Cs2LiInCl6 (P-3m1)

This crystal was built from Cs2LiAlCl6 (P-3m1; itself a constructed crystal) by replacing Al by In.

Method
Our DFT code relaxed the cell in r2SCAN, with our DFT code's soft PAW datasets, plane waves to 500 eV, Gaussian smearing of 0.02 eV. That geometry also served for the hybrid HSE06 (VASP). A copy was also relaxed with PBEsol (our DFT code) and the machine-learned potential PET-OMat-S.

Computing times, on virtual CPUs of a shared AMD EPYC server
Method | k-points | One run
r2SCAN (our DFT code) | 4×4×4 | 27 s on 1 CPU
PBEsol (our DFT code) | 4×4×4 | 16 s on 1 CPU
r2SCAN+SOC (VASP) | 4×4×4 | not given
r2SCAN-L (VASP) | 4×4×4 | not given
HSEsol (VASP) | 2×2×2 | not given
HSE06 (VASP) | 2×2×2 | not given
HSE06+BSE (VASP) | 4×4×4 | not given
PET-OMat-S | n/a | under 1 s on 1 CPU
One run is the wall time to compute the 10-atom cell from scratch, at fixed geometry with those k-points, plus any analysis of its bands, orbitals and charges, which differs between methods. The time of a method with +BSE in its name includes its semilocal bands and screening, but not the run whose gap it borrows.

Structure
The crystal is trigonal (P-3m1). Its primitive cell in POSCAR format:
Cs2LiInCl6
1.0
7.3367 0 0
-3.6683 6.3538 0
0 0 6.2358
Li In Cl Cs
1 1 6 2
Direct
0 0 0
0 0 0.5
0.3182 0.1591 0.7432
0.6818 0.8409 0.2568
0.8409 0.1591 0.7432
0.1591 0.8409 0.2568
0.8409 0.6818 0.7432
0.1591 0.3182 0.2568
0.6667 0.3333 0.25
0.3333 0.6667 0.75

Properties
Property | r2SCAN | HSE06 | PBEsol | PET-OMat-S
Band gap (eV) | 4.24 | 5.08 | 3.58 | n/a
Formation energy (eV/atom) | −1.971 | n/a | −1.744 | −1.845
Volume per atom (Å³) | 29.07 | n/a | 28.08 | 30.95
Mean static permittivity | 7.6 | n/a | 8.9 | n/a
Bulk modulus (GPa) | n/a | n/a | 14 | 11
Harmonic-mean electron mass (m_e) | 0.758 | n/a | 0.667 | n/a
Harmonic-mean hole mass (m_e) | 1.99 | n/a | 1.81 | n/a

In r2SCAN the gap is direct; the valence edge is mainly Cl p; the conduction edge is mainly In s and Cl p. Excitons were added by the Bethe-Salpeter equation (HSE06+BSE, in VASP), on PBEsol bands moved rigidly to the gap of HSE06. In tests, such excitons' binding energies lay up to 35% above those of published calculations. The ions are held still. In a polar crystal their screening weakens the real binding, at times severalfold if it is well under 1 eV. The equation's k-mesh and limited bands can put its refractive index 5% off, or 10% near the absorption edge. HSE06's gap is often 1 to 3 eV too narrow in a wide-gap crystal, and about 1 eV in a thin film, which puts the excitons too low by as much, and an index up to 15% too high. In HSE06+BSE, the lowest direct exciton's binding energy is 1.28 eV, the lowest bright exciton's energy is 4.19 eV and the mean refractive index at 589 nm is 1.83. The binding energy counts from the smallest direct gap, and that exciton is dark or weak.

Stability
At 0 K, r2SCAN finds no imaginary vibration at the zone centre.